Relaxed point defects in ZnGeAsP (Cc)

Each is one defect in a periodic cell, named by the atoms that it adds and removes. Nearby atoms may have rearranged, and its site needn't be the most stable one. Unless it was free, the lattice is the bulk crystal's, which may come from another functional.

One P vacancy (As12Ge12P11Zn12, charge -3), loosely relaxed in r2SCAN:
47
Lattice="3.9189 -7.8627 5.4598 -3.9189 -7.8627 -5.4598 7.885 3.9314 -5.4929" pbc="T T T"
Zn 5.836 -6.818 -8.217
As 4.174 -3 -7.059
As 0.044 -6.917 -6.824
P 3.916 -6.859 -6.839
Zn 7.787 -4.789 -5.624
Zn 3.867 -1.072 -5.603
Zn 3.891 -8.775 -5.454
Ge 3.969 -4.877 -5.548
Ge -0.039 -8.91 -5.415
Zn 7.883 3.056 -5.423
Zn -0.135 -4.992 -5.302
P 5.899 -4.963 -4.163
As 5.928 -1.023 -4.18
P 1.951 -8.899 -4.101
As 5.937 -8.897 -4.138
As 2.014 -4.978 -4.096
P 1.989 -1.062 -4.111
P 5.898 2.928 -4.101
As -1.958 -8.441 -3.936
Ge -1.616 -5.724 -3.402
Ge 5.943 -6.883 -2.802
Zn 5.85 -3.045 -2.784
Ge 5.942 0.98 -2.783
Ge 1.986 -10.787 -2.696
Zn 9.797 -7.116 -2.669
Zn 1.885 -7 -2.679
Ge 2.028 -2.969 -2.74
Zn 5.876 -10.886 -2.622
P -0.114 -6.771 -1.499
As 3.954 -6.938 -1.366
P 7.834 -6.892 -1.384
P 3.94 -2.956 -1.373
As 7.872 -2.963 -1.386
As -0.021 -10.862 -1.341
P 3.89 -10.904 -1.291
As 0.052 -2.95 -1.303
Ge 3.966 -8.958 0.012
Ge 0.1 -5.027 -0.024
Ge 7.908 -4.979 -0.013
Zn 3.879 -4.88 -0.004
Ge 0.29 -12.894 0.167
As 1.916 -8.934 1.351
P 1.967 -4.907 1.397
As 5.903 -4.945 1.381
Ge 2.012 -6.873 2.734
Zn 5.823 -7.011 2.753
P 3.887 -6.867 4.099

One P vacancy (As12Ge12P11Zn12, charge +1), loosely relaxed in r2SCAN:
47
Lattice="3.9189 -7.8627 5.4598 -3.9189 -7.8627 -5.4598 7.885 3.9314 -5.4929" pbc="T T T"
Zn 5.878 -6.999 -8.178
As -0.001 -6.921 -6.862
P 3.943 -6.87 -6.853
As 3.924 -2.948 -6.876
Zn 0.301 -4.829 -5.727
Ge 0.063 -8.903 -5.459
Zn 3.905 -8.803 -5.493
Ge 4.017 -4.972 -5.503
Zn 7.79 -4.856 -5.54
Zn 3.878 -0.951 -5.49
Zn 7.834 3.006 -5.483
As 5.988 -8.844 -4.164
P 1.986 -8.866 -4.116
As -1.943 -8.847 -4.071
As 2.028 -4.932 -4.071
P 5.907 -4.938 -4.128
P 1.965 -1.003 -4.11
As 5.907 -1.001 -4.125
P 5.901 2.92 -4.119
Zn 5.822 -10.859 -2.786
Ge 1.986 -10.778 -2.76
Ge 5.931 -6.863 -2.781
Ge -2.002 -6.759 -2.833
Zn 5.838 -3.027 -2.754
Ge 2.032 -2.895 -2.751
Ge 5.953 1.01 -2.77
Zn 1.879 -6.996 -2.712
Zn 9.791 -6.635 -2.566
P 3.906 -10.736 -1.416
As 3.933 -6.871 -1.39
P 7.823 -6.887 -1.382
P -0.081 -6.843 -1.439
As 0.045 -2.979 -1.363
As 7.872 -2.966 -1.391
P 3.929 -2.927 -1.38
As 0.046 -10.85 -1.328
Ge 3.986 -8.868 -0.019
Ge 0.032 -4.989 0.003
Ge 7.907 -4.964 -0.019
Zn 3.877 -4.84 -0.024
Ge 0.28 -12.869 0.193
As 1.952 -8.792 1.309
P 1.962 -4.937 1.349
As 5.896 -4.929 1.345
Zn 5.784 -6.956 2.714
Ge 2.021 -6.805 2.782
P 3.934 -6.859 4.141

One P vacancy (As12Ge12P11Zn12, charge -1), loosely relaxed in r2SCAN:
47
Lattice="3.9189 -7.8627 5.4598 -3.9189 -7.8627 -5.4598 7.885 3.9314 -5.4929" pbc="T T T"
Zn 5.849 -6.88 -8.273
As -0.017 -6.915 -6.88
P 3.937 -6.868 -6.867
As 3.99 -2.961 -6.887
Zn 0.235 -4.814 -5.721
Zn 3.935 -8.78 -5.484
Ge 3.988 -4.952 -5.515
Zn 7.777 -4.928 -5.522
Zn 3.866 -0.977 -5.492
Zn 7.862 3.041 -5.473
Ge 0.01 -8.871 -5.439
As 6.043 -8.855 -4.216
P 1.977 -8.85 -4.141
P 5.877 -4.965 -4.106
As 1.984 -4.946 -4.069
P 1.953 -1.018 -4.106
As 5.918 -1.006 -4.128
P 5.907 2.916 -4.124
As -1.952 -8.663 -4.023
Zn 5.871 -10.838 -2.791
Ge 1.944 -10.739 -2.77
Ge 5.939 -6.905 -2.794
Ge -1.862 -6.416 -2.789
Ge 5.947 1.01 -2.77
Zn 1.869 -7 -2.682
Zn 5.826 -3.037 -2.745
Ge 2.01 -2.912 -2.736
Zn 9.832 -6.874 -2.6
P 3.902 -10.726 -1.451
As -0.037 -10.856 -1.41
As 3.946 -6.885 -1.378
P 7.832 -6.903 -1.387
As 7.863 -2.971 -1.388
P 3.911 -2.918 -1.36
P -0.03 -6.922 -1.31
As 0.056 -2.994 -1.299
Ge 3.961 -8.888 -0.012
Ge 0.08 -5.041 0.022
Ge 7.91 -4.976 -0.024
Zn 3.875 -4.848 -0.004
Ge 0.406 -12.819 0.073
As 1.94 -8.912 1.345
P 1.964 -4.947 1.387
As 5.902 -4.921 1.358
Zn 5.736 -6.968 2.72
Ge 2.001 -6.873 2.747
P 3.868 -6.857 4.115

One P vacancy (As12Ge12P11Zn12, charge -4, atomic moments summing to 0.6 μB), loosely relaxed in r2SCAN:
47
Lattice="3.9189 -7.8627 5.4598 -3.9189 -7.8627 -5.4598 7.885 3.9314 -5.4929" pbc="T T T"
P 2.002 -4.95 -9.549
Zn 5.842 -6.836 -8.271
As 4.192 -3.006 -7.052
As 0.043 -6.941 -6.793
P 3.928 -6.859 -6.833
Zn 3.888 -1.08 -5.601
Zn 3.873 -8.77 -5.454
Ge 3.953 -4.868 -5.537
Ge -0.052 -8.978 -5.411
Zn 7.956 3.009 -5.379
Zn -0.134 -4.919 -5.341
P 5.9 -4.987 -4.158
As 5.951 -1.023 -4.176
P 1.94 -8.909 -4.096
As 5.911 -8.904 -4.131
As 1.991 -5.004 -4.083
P 2.006 -1.054 -4.093
As -1.894 -8.591 -3.925
Ge -1.865 -5.391 -3.675
Ge 5.963 -6.887 -2.782
Zn 5.868 -3.062 -2.801
Ge 5.944 0.966 -2.761
Ge 1.972 -10.789 -2.692
Zn 9.827 -7.069 -2.706
Ge 2.012 -2.984 -2.735
Zn 5.915 -10.896 -2.608
Zn 1.822 -7.012 -2.642
P -0.168 -6.795 -1.472
As 3.952 -6.945 -1.37
P 7.864 -6.888 -1.369
P 3.957 -2.992 -1.408
As 7.893 -2.97 -1.381
P 3.906 -10.859 -1.331
As -0.036 -10.841 -1.332
As 0.054 -2.955 -1.279
Zn -0.068 -8.696 -0.104
Ge 3.983 -8.947 0.025
Ge 0.126 -5.066 -0.034
Ge 7.92 -4.99 0.001
Zn 3.865 -4.889 -0.007
Ge 0.211 -12.846 0.14
As 1.942 -8.915 1.372
P 1.978 -4.931 1.424
As 5.9 -4.946 1.383
Ge 2.043 -6.881 2.736
Zn 5.824 -7.004 2.778
P 3.894 -6.872 4.147

One As vacancy (As11Ge12P12Zn12, charge -3), loosely relaxed in r2SCAN:
47
Lattice="3.9189 -7.8627 5.4598 -3.9189 -7.8627 -5.4598 7.885 3.9314 -5.4929" pbc="T T T"
As 0.017 -6.883 -6.866
P 3.963 -6.847 -6.871
As 4.007 -2.932 -6.866
Ge 0.071 -8.878 -5.474
Zn 3.927 -8.798 -5.523
Ge 4.02 -4.944 -5.483
Zn -0.013 -4.815 -5.524
Zn 3.888 -0.882 -5.487
Zn 8.112 -4.659 -5.133
As 5.984 -8.826 -4.171
As -1.955 -8.856 -4.105
P 2.003 -8.858 -4.117
P -1.894 -4.942 -4.083
As 1.987 -4.92 -4.111
P 5.92 -4.918 -4.115
As 5.935 -0.986 -4.136
Zn 5.879 -10.866 -2.792
Ge 5.907 -6.845 -2.77
Ge 2.026 -2.862 -2.797
Ge 5.962 1.038 -2.788
Zn -1.919 -10.96 -2.698
Ge 2.036 -10.756 -2.71
Zn 1.959 -6.945 -2.697
Ge -1.826 -6.835 -2.711
Zn 5.843 -3.029 -2.691
Zn 9.795 -7.142 -2.595
As 7.928 -2.943 -1.466
P 3.983 -10.762 -1.416
P 7.838 -6.797 -1.405
P 3.896 -2.932 -1.37
As 0.045 -2.823 -1.372
P 0.05 -6.859 -1.283
As 3.972 -6.937 -1.315
As 0.081 -10.607 -1.23
Ge 0.128 -12.807 -0.114
Zn -0.035 -0.691 -0.083
Ge 0.1 -4.901 -0.005
Zn 3.824 -4.867 -0.003
Ge 7.865 -4.869 -0.036
Ge 3.686 -8.941 0.176
P 5.866 -8.852 1.29
P 9.833 -4.927 1.289
P 1.941 -5.128 1.401
As 5.869 -4.916 1.384
Ge 1.765 -7.506 2.208
Zn 5.721 -6.992 2.765
P 3.686 -6.745 3.913

One As vacancy (As11Ge12P12Zn12, charge +1), loosely relaxed in r2SCAN:
47
Lattice="3.9189 -7.8627 5.4598 -3.9189 -7.8627 -5.4598 7.885 3.9314 -5.4929" pbc="T T T"
P 1.994 -4.905 -9.557
Zn 5.897 -6.967 -8.224
P 3.973 -6.851 -6.879
As 0.067 -6.856 -6.834
As 3.971 -2.942 -6.835
Zn 7.551 -4.857 -5.656
Ge 0.088 -8.873 -5.488
Zn 3.909 -8.75 -5.513
Ge 3.984 -4.952 -5.484
Zn -0.013 -4.816 -5.49
Zn 3.874 -0.88 -5.493
Zn 7.813 3.065 -5.496
As -1.933 -8.876 -4.126
P 2.002 -8.887 -4.129
As 5.905 -8.874 -4.12
P -1.952 -4.986 -4.144
As 1.99 -4.926 -4.101
P 5.871 -4.946 -4.063
As 5.922 -0.972 -4.137
Ge 2.06 -2.888 -2.776
Ge 5.974 1.034 -2.767
Zn 5.812 -10.861 -2.684
Ge 2.075 -10.777 -2.746
Zn 1.968 -6.967 -2.747
Ge -1.911 -6.88 -2.725
Ge 5.928 -6.875 -2.726
Zn 5.884 -2.986 -2.746
Zn 9.788 -7.221 -2.607
As 7.964 -2.962 -1.472
As 0.056 -10.831 -1.372
P 0.031 -6.835 -1.382
P 7.865 -6.819 -1.406
As 0.047 -2.9 -1.391
P 3.959 -2.896 -1.407
P 3.895 -10.721 -1.29
As 3.936 -6.906 -1.324
Zn 3.905 -4.813 -0.075
Ge 0.02 -12.828 -0.004
Ge 0.046 -4.924 -0.011
Ge 7.936 -4.912 -0.024
Ge 3.766 -8.817 0.225
P 5.869 -8.86 1.341
P 1.998 -4.944 1.308
As 5.917 -4.922 1.336
Ge 2.082 -6.905 2.595
Zn 5.894 -6.963 2.721
P 3.931 -6.862 4.034

One As vacancy (As11Ge12P12Zn12, charge -1), loosely relaxed in r2SCAN:
47
Lattice="3.9189 -7.8627 5.4598 -3.9189 -7.8627 -5.4598 7.885 3.9314 -5.4929" pbc="T T T"
Zn 5.913 -6.978 -8.218
As 0.033 -6.895 -6.859
P 3.976 -6.821 -6.856
As 4.001 -2.907 -6.862
Zn 7.613 -4.851 -5.634
Ge 0.09 -8.886 -5.472
Zn 3.886 -8.73 -5.478
Ge 4.003 -4.914 -5.49
Zn 0.014 -4.834 -5.547
Zn 3.865 -0.863 -5.476
Zn 7.853 3.094 -5.517
P 5.926 2.922 -4.15
As -1.924 -8.851 -4.092
P 1.987 -8.855 -4.083
As 5.936 -8.834 -4.129
P -1.917 -4.917 -4.149
As 2.003 -4.904 -4.107
P 5.896 -4.915 -4.071
As 5.918 -0.978 -4.123
Zn 5.89 -10.893 -2.786
Ge 2.113 -10.794 -2.76
Ge 2.06 -2.86 -2.789
Ge 5.972 1.035 -2.765
Zn 1.996 -6.93 -2.715
Ge 5.916 -6.854 -2.723
Ge -1.868 -6.826 -2.735
Zn 5.888 -2.993 -2.691
Zn 9.786 -7.129 -2.631
As 0.102 -10.817 -1.36
P 4.008 -10.788 -1.424
P 0.049 -6.801 -1.359
P 7.862 -6.79 -1.404
As 0.055 -2.888 -1.395
P 3.934 -2.93 -1.372
As 7.92 -2.879 -1.369
As 3.959 -6.948 -1.289
Ge 0.052 -12.835 -0.019
Ge 0.072 -4.902 0.025
Zn 3.834 -4.858 -0.025
Ge 7.9 -4.88 -0.028
Ge 3.656 -8.991 0.154
P 5.824 -8.864 1.29
As 5.89 -4.929 1.339
P 1.955 -4.997 1.4
Ge 1.957 -7.158 2.563
Zn 5.81 -6.986 2.714
P 3.866 -6.824 4.039

One As vacancy (As11Ge12P12Zn12, charge -2, atomic moments summing to 0.5 μB), loosely relaxed in r2SCAN:
47
Lattice="3.9189 -7.8627 5.4598 -3.9189 -7.8627 -5.4598 7.885 3.9314 -5.4929" pbc="T T T"
Zn 5.958 -6.962 -8.173
As 0.014 -6.898 -6.871
P 3.967 -6.834 -6.859
As 4.011 -2.926 -6.865
Zn 7.831 3.152 -5.565
Ge 0.075 -8.888 -5.474
Zn 3.905 -8.754 -5.485
Ge 4.036 -4.931 -5.485
Zn 0.002 -4.834 -5.538
Zn 3.895 -0.876 -5.494
Zn 8.089 -4.673 -5.164
As -1.95 -8.853 -4.111
P 1.988 -8.861 -4.099
As 5.96 -8.833 -4.149
P -1.923 -4.974 -4.149
As 2.006 -4.919 -4.114
P 5.938 -4.922 -4.093
As 5.936 -0.981 -4.133
Zn 5.885 -10.878 -2.786
Ge 2.043 -2.868 -2.803
Ge 5.964 1.035 -2.777
Ge 2.055 -10.776 -2.72
Zn 9.77 -7.177 -2.652
Zn 1.977 -6.939 -2.708
Ge -1.83 -6.847 -2.707
Ge 5.91 -6.849 -2.745
Zn 5.837 -3.017 -2.7
P 3.993 -10.784 -1.422
P 7.853 -6.794 -1.414
As 0.032 -2.859 -1.421
P 3.902 -2.938 -1.369
As 7.882 -2.901 -1.404
As 3.963 -6.955 -1.301
P 0.075 -6.84 -1.291
As 0.103 -10.652 -1.232
Ge 0.058 -12.832 -0.109
Ge 0.084 -4.883 -0.009
Zn 3.83 -4.874 -0.015
Ge 7.88 -4.878 -0.031
Ge 3.689 -8.984 0.161
P 5.866 -8.874 1.27
P 9.835 -4.933 1.301
P 1.938 -5.01 1.402
As 5.874 -4.924 1.366
Ge 1.753 -7.264 2.343
Zn 5.756 -7.008 2.714
P 3.733 -6.821 3.913

One As vacancy (As11Ge12P12Zn12, charge -4, atomic moments summing to 0.5 μB), loosely relaxed in r2SCAN:
47
Lattice="3.9189 -7.8627 5.4598 -3.9189 -7.8627 -5.4598 7.885 3.9314 -5.4929" pbc="T T T"
As 0.023 -6.914 -6.855
P 3.956 -6.832 -6.861
As 3.987 -2.92 -6.869
Ge 0.088 -8.912 -5.461
Zn 3.931 -8.807 -5.531
Zn -0.027 -4.862 -5.497
Ge 4.02 -4.924 -5.471
Zn 3.854 -0.833 -5.529
As 5.905 -0.968 -4.153
As -1.944 -8.856 -4.099
P 2.016 -8.878 -4.097
As 5.97 -8.798 -4.148
P -1.906 -4.884 -4.055
As 1.998 -4.925 -4.083
P 5.949 -4.895 -4.143
Zn 5.839 -10.847 -2.777
Ge 2.033 -2.859 -2.756
Ge 5.958 1.046 -2.789
Zn -1.933 -10.958 -2.695
Ge 2.053 -10.794 -2.702
Zn 1.997 -6.953 -2.659
Ge -1.839 -6.809 -2.715
Ge 5.899 -6.8 -2.736
Zn 5.847 -3.011 -2.707
P 7.92 -6.776 -1.495
As 7.95 -2.948 -1.493
P 3.96 -10.791 -1.36
As -0.005 -2.843 -1.413
P 0.049 -6.869 -1.289
P 3.917 -2.97 -1.346
As 0.078 -10.659 -1.248
As 3.977 -7.028 -1.23
Ge 0.128 -12.824 -0.062
Ge 7.875 -4.891 -0.073
Zn -0.019 -0.743 -0.085
Ge 0.09 -4.895 -0.01
Zn 3.801 -4.922 0.012
Zn 0.274 -8.642 0.339
Ge 3.524 -9.071 0.381
P 5.822 -8.881 1.293
P 9.83 -4.91 1.293
P 1.912 -5.102 1.423
As 5.885 -4.943 1.366
Ge 1.829 -7.527 2.176
Zn 1.971 -10.624 2.498
Zn 5.735 -7.011 2.759
P 3.731 -6.754 3.957

One Zn vacancy (As12Ge12P12Zn11, charge -2), loosely relaxed in r2SCAN:
47
Lattice="3.9189 -7.8627 5.4598 -3.9189 -7.8627 -5.4598 7.885 3.9314 -5.4929" pbc="T T T"
Zn 5.861 -6.958 -8.23
Ge 5.921 -2.925 -8.187
As 0.038 -6.871 -6.851
P 3.934 -6.853 -6.866
As 4.023 -2.779 -6.659
Ge 0.063 -8.888 -5.495
Zn 3.923 -8.762 -5.484
Ge 3.986 -4.918 -5.527
Zn -0.038 -4.844 -5.452
Zn 7.825 -4.835 -5.48
Ge 7.87 -1.046 -5.462
Zn 7.812 3.002 -5.5
As 5.709 -0.933 -4.333
P 2.11 -1.06 -4.224
P 5.905 -12.763 -4.098
P 1.98 -8.881 -4.119
As -1.946 -8.849 -4.108
As 5.938 -8.837 -4.091
P -1.963 -4.94 -4.075
As 1.997 -4.928 -4.097
P 5.888 -4.919 -4.127
Zn 5.824 -2.91 -2.855
Ge 1.999 -2.876 -2.775
Ge 5.958 0.975 -2.822
Zn 5.954 -10.864 -2.659
Ge 2.034 -10.782 -2.743
Zn 1.919 -6.964 -2.74
Zn 9.71 -6.962 -2.681
Ge 6.011 -6.8 -2.724
As 0.018 -10.818 -1.363
P 3.945 -10.785 -1.37
P -0.002 -6.864 -1.377
As 3.957 -6.899 -1.381
As 0.012 -2.977 -1.36
P 3.925 -2.926 -1.403
As 7.865 -2.916 -1.425
P 7.827 -6.948 -1.262
Ge 7.922 -4.955 -0.065
Ge 0.055 -12.834 0.001
Ge 4.029 -8.894 0.03
Zn 3.886 -4.845 -0.031
P 1.952 -4.944 1.345
As 5.919 -4.926 1.35
As 1.975 -8.87 1.381
Zn 5.858 -7.042 2.655
Ge 2.004 -6.842 2.717
P 3.93 -6.872 4.069

One Ge vacancy (As12Ge11P12Zn12, charge -4), relaxed in r2SCAN:
47
Lattice="3.9189 -7.8627 5.4598 -3.9189 -7.8627 -5.4598 7.885 3.9314 -5.4929" pbc="T T T"
Zn 5.879 -6.959 -8.223
As 0.023 -6.893 -6.807
P 3.946 -6.841 -6.835
As 3.944 -2.92 -6.848
Zn 7.817 3.009 -5.555
Ge 0.118 -8.921 -5.458
Ge 3.984 -4.919 -5.459
Zn -0.032 -4.767 -5.53
Zn 3.884 -8.75 -5.41
Zn 3.779 -0.853 -5.414
P 5.943 -4.9 -4.162
As -1.942 -8.839 -4.116
As 5.927 -8.813 -4.061
As 1.976 -4.926 -4.076
As 5.911 -0.977 -4.147
P 5.909 2.936 -4.123
P 1.975 -8.904 -4.018
Ge 2.101 -2.817 -2.805
Ge 5.943 1.021 -2.753
Ge 2.137 -10.883 -2.695
Zn 5.712 -10.892 -2.662
Ge -1.918 -6.811 -2.737
Ge 5.841 -6.754 -2.691
Zn 5.844 -3.014 -2.742
Zn 2.081 -6.94 -2.623
As 0.042 -10.804 -1.379
P 0.015 -6.852 -1.384
P 7.864 -6.839 -1.431
As 0.032 -2.96 -1.442
P 3.876 -10.651 -1.257
P 3.947 -2.974 -1.328
As 7.864 -2.913 -1.343
As 4.027 -7.153 -1.193
Zn 3.856 -4.996 -0.131
Ge 0.015 -12.828 -0.021
Ge 7.881 -4.967 -0.024
Ge 0.063 -4.94 -0.019
Zn 0.06 -8.765 0.077
P 5.722 -8.93 1.245
As 2.222 -8.779 1.16
P 1.944 -12.772 1.349
As 5.861 -4.984 1.328
P 1.965 -4.948 1.365
Zn 1.868 -10.714 2.601
Zn 5.848 -7.089 2.651
Ge 1.93 -6.945 2.65
P 3.876 -6.855 4.042

One Ge vacancy (As12Ge11P12Zn12, charge -3, atomic moments summing to 0.6 μB), relaxed in r2SCAN:
47
Lattice="3.9189 -7.8627 5.4598 -3.9189 -7.8627 -5.4598 7.885 3.9314 -5.4929" pbc="T T T"
Zn 5.885 -6.951 -8.225
As 0.018 -6.865 -6.814
P 3.951 -6.849 -6.841
As 3.956 -2.921 -6.841
Zn 7.816 3.011 -5.557
Ge 0.093 -8.909 -5.463
Ge 3.991 -4.933 -5.465
Zn -0.029 -4.734 -5.483
Zn 3.883 -8.761 -5.435
Zn 7.932 -4.847 -5.394
Zn 3.803 -0.875 -5.391
P 1.964 -8.877 -4.054
As -1.952 -8.835 -4.118
As 5.938 -8.83 -4.102
As 1.986 -4.906 -4.071
P 5.925 -4.925 -4.136
As 5.921 -0.985 -4.134
P 5.914 2.925 -4.127
Zn 9.738 -6.777 -2.879
Ge 2.091 -2.815 -2.783
Ge 5.947 1.02 -2.751
Zn 5.776 -10.887 -2.708
Ge 2.111 -10.831 -2.726
Ge -1.914 -6.813 -2.735
Ge 5.861 -6.812 -2.705
Zn 5.845 -3.024 -2.739
Zn 2.015 -6.943 -2.65
As 0.045 -10.798 -1.382
P 0 -6.855 -1.363
P 7.858 -6.859 -1.412
As 0.021 -2.959 -1.44
P 3.919 -10.625 -1.327
P 3.95 -2.983 -1.33
As 7.864 -2.925 -1.348
As 3.971 -7.153 -1.235
Zn 3.858 -4.977 -0.054
Ge 0.037 -12.826 -0.035
Ge 7.89 -4.969 -0.026
Ge 0.063 -4.933 -0.013
As 2.212 -8.773 1.162
P 5.74 -8.936 1.253
P 1.946 -12.758 1.359
P 1.957 -4.958 1.381
As 5.885 -4.984 1.353
Zn 5.842 -7.091 2.662
Ge 1.934 -6.954 2.664
P 3.879 -6.855 4.042

One interstitial P atom (As12Ge12P13Zn12, charge +1), loosely relaxed in r2SCAN:
49
Lattice="3.9189 -7.8627 5.4598 -3.9189 -7.8627 -5.4598 7.885 3.9314 -5.4929" pbc="T T T"
Zn 5.84 -7.235 -8.138
As 0.07 -6.885 -6.862
P 3.923 -6.839 -6.876
As 3.973 -2.963 -6.895
Ge 0.283 -8.913 -5.606
Zn 3.981 -8.763 -5.517
Ge 4.039 -4.958 -5.519
Zn 7.856 -4.9 -5.495
Zn -0.003 -4.849 -5.471
Zn 3.897 -0.916 -5.533
P 5.94 -4.937 -4.15
As 5.926 -0.977 -4.188
P 2.101 -8.902 -4.143
As 5.979 -8.823 -4.138
As 2.04 -4.965 -4.14
P 2.001 -1.022 -4.134
P 5.519 -12.686 -3.985
P -1.877 -4.909 -4.034
As -1.43 -8.988 -3.928
Ge 2.019 -10.788 -2.763
Zn 1.958 -7.004 -2.768
Ge -1.899 -6.847 -2.767
Ge 5.97 -6.828 -2.779
Zn 5.91 -3.009 -2.824
Ge 2.175 -2.944 -2.831
Ge 5.963 1.048 -2.83
Zn 5.796 -10.766 -2.678
Zn 9.821 -6.923 -2.665
As 0.016 -10.825 -1.377
P 0.022 -6.982 -1.417
As 3.969 -6.894 -1.39
P 7.854 -6.838 -1.382
As 0.221 -3.102 -1.376
P 4.031 -2.983 -1.424
As 7.879 -2.939 -1.402
P 3.896 -10.779 -1.342
Ge 0.133 -12.759 0.03
Ge 3.977 -8.884 -0.001
Ge 0.07 -5.139 -0.033
Zn 3.823 -4.867 -0.041
Ge 7.709 -4.936 -0.038
Zn 11.182 -4.353 0.136
P 0.641 -2.194 0.732
P 1.956 -5.1 1.346
As 1.995 -8.913 1.388
As 5.765 -4.951 1.379
Zn 5.87 -7.008 2.729
Ge 2.011 -6.931 2.737
P 3.946 -6.791 4.089

One interstitial P atom (As12Ge12P13Zn12, charge +3), loosely relaxed in r2SCAN:
49
Lattice="3.9189 -7.8627 5.4598 -3.9189 -7.8627 -5.4598 7.885 3.9314 -5.4929" pbc="T T T"
Ge 5.871 -2.967 -8.272
Zn 5.848 -6.892 -8.154
As 0.013 -6.893 -6.818
P 3.916 -6.856 -6.846
As 3.941 -2.929 -6.837
Ge 0.061 -8.899 -5.489
Zn 3.863 -8.727 -5.463
Zn -0.053 -4.884 -5.473
Ge 3.98 -4.948 -5.503
Zn 7.754 -4.92 -5.493
Zn 3.88 -0.894 -5.485
Ge 7.753 -0.845 -5.513
Zn 7.779 3.071 -5.456
As -1.955 -8.892 -4.129
P 1.952 -8.908 -4.115
As 5.887 -8.853 -4.121
P -1.96 -4.966 -4.104
As 1.983 -4.909 -4.124
P 5.88 -4.911 -4.122
P 2.013 -1.019 -4.079
As 5.843 -0.958 -4.071
P 5.889 2.936 -4.103
Zn 1.937 -6.964 -2.859
Zn 5.847 -10.881 -2.761
Ge 6.015 -6.821 -2.823
Zn 5.832 -3.013 -2.752
Ge 2.03 -10.794 -2.741
Zn 9.71 -7.13 -2.657
Ge 2.024 -2.924 -2.747
Ge 5.921 1.051 -2.733
Ge 9.86 -2.89 -2.557
P 3.942 -10.857 -1.384
As 0.019 -10.829 -1.384
P 7.819 -6.828 -1.357
P 3.918 -2.929 -1.384
As -0.019 -2.825 -1.411
As 3.972 -6.931 -1.342
P 0.015 -6.776 -1.326
As 7.806 -2.927 -1.318
Ge 0.022 -12.801 0.029
Ge 4.092 -9.001 -0.029
P 1.878 -6.869 -0.013
Ge 7.893 -4.937 0.019
Zn 3.946 -4.769 0.026
P 1.88 -4.984 1.329
As 2.027 -8.827 1.395
As 5.906 -4.957 1.405
Zn 5.838 -6.986 2.746
P 3.95 -6.833 4.14

One interstitial P atom (As12Ge12P13Zn12, charge -1), loosely relaxed in r2SCAN:
49
Lattice="3.9189 -7.8627 5.4598 -3.9189 -7.8627 -5.4598 7.885 3.9314 -5.4929" pbc="T T T"
P 2.029 -4.914 -9.581
Zn 5.778 -7.145 -8.219
Ge 6.034 -3.311 -8.031
P 3.926 -6.83 -6.837
As 3.999 -2.956 -6.752
As -0.011 -6.757 -6.702
Zn 0.101 -4.52 -5.6
Ge 0.045 -8.864 -5.455
Zn 3.938 -8.747 -5.489
Zn 7.875 3.171 -5.453
Ge 3.979 -4.958 -5.421
Zn 7.907 -4.815 -5.388
Zn 3.915 -0.882 -5.418
P -1.931 -6.376 -4.549
P 2.005 -8.809 -4.166
As 5.993 -8.753 -4.153
As -1.955 -9.151 -4.1
As 1.955 -4.885 -4.068
P 5.93 -4.921 -4.097
As 5.971 -0.949 -4.11
Zn 6.024 -10.812 -2.848
Ge 2.048 -10.669 -2.79
Zn 5.904 -2.991 -2.766
Zn 1.903 -6.946 -2.74
Ge 5.962 -6.804 -2.722
Ge 2.037 -2.861 -2.73
Ge 5.91 1.045 -2.73
Zn 9.803 -6.89 -2.581
P 4.055 -10.564 -1.561
As -0.055 -10.537 -1.57
As 3.946 -6.785 -1.365
P 3.982 -2.864 -1.416
As 7.945 -2.911 -1.414
P 0.069 -6.89 -1.282
P 7.853 -6.822 -1.317
As 0.062 -2.887 -1.31
Ge 0.017 -12.426 -0.137
Ge 4.011 -8.804 -0.019
Ge 0.063 -4.937 -0.017
Ge 7.946 -4.882 -0.004
Zn 3.918 -4.744 -0.017
P 1.966 -12.09 1.012
P 1.988 -4.991 1.323
As 2.051 -8.852 1.444
P 5.908 -8.801 1.388
As 5.935 -4.855 1.368
Ge 2.108 -6.808 2.727
Zn 5.847 -6.886 2.776
P 3.976 -6.671 4.193

One interstitial P atom (As12Ge12P13Zn12, charge -3), loosely relaxed in r2SCAN:
49
Lattice="3.9189 -7.8627 5.4598 -3.9189 -7.8627 -5.4598 7.885 3.9314 -5.4929" pbc="T T T"
Zn 5.746 -7.737 -7.736
As 4.034 -2.979 -6.946
As -0.077 -6.922 -6.837
P 3.822 -6.911 -6.753
Ge -0.021 -8.968 -5.525
Ge 3.998 -4.936 -5.522
Zn -0.061 -4.834 -5.519
Zn 3.902 -0.973 -5.538
Zn 3.775 -8.846 -5.367
Zn 7.901 2.908 -5.361
As 5.962 -8.878 -4.169
P 5.941 -4.984 -4.195
As 1.98 -4.905 -4.155
As 5.971 -0.989 -4.184
P 1.856 -8.863 -4.068
P 5.874 2.821 -4.126
As -1.908 -9.312 -4.019
P -1.873 -4.791 -3.999
Ge -1.815 -6.901 -2.942
Zn 5.975 -3.044 -2.862
Zn 5.906 -10.937 -2.83
Ge 1.956 -10.809 -2.784
Ge 5.915 -6.889 -2.806
Zn 9.676 -6.792 -2.81
Ge 1.988 -2.873 -2.816
Zn 1.863 -6.924 -2.72
Ge 5.878 0.957 -2.729
Ge 9.898 -2.26 -2.108
P 4.002 -2.896 -1.581
As -0.091 -2.76 -1.552
P 3.951 -10.862 -1.532
As -0.027 -10.871 -1.4
As 3.927 -6.888 -1.399
P 7.819 -6.888 -1.41
P -0.037 -6.733 -1.379
As 7.787 -3.052 -1.219
Zn -0.078 -8.76 -0.183
Ge 3.931 -9.002 -0.132
Zn 3.887 -4.779 -0.118
Ge 0.061 -4.724 -0.139
Ge 7.815 -5.061 0.045
Ge 0.204 -12.789 0.08
P 1.93 -3.969 0.935
As 1.915 -8.908 1.151
P 2.133 -6.603 1.183
P 5.859 -8.872 1.254
As 5.792 -4.998 1.388
Zn 5.659 -7.04 2.741
P 3.981 -6.927 4.377
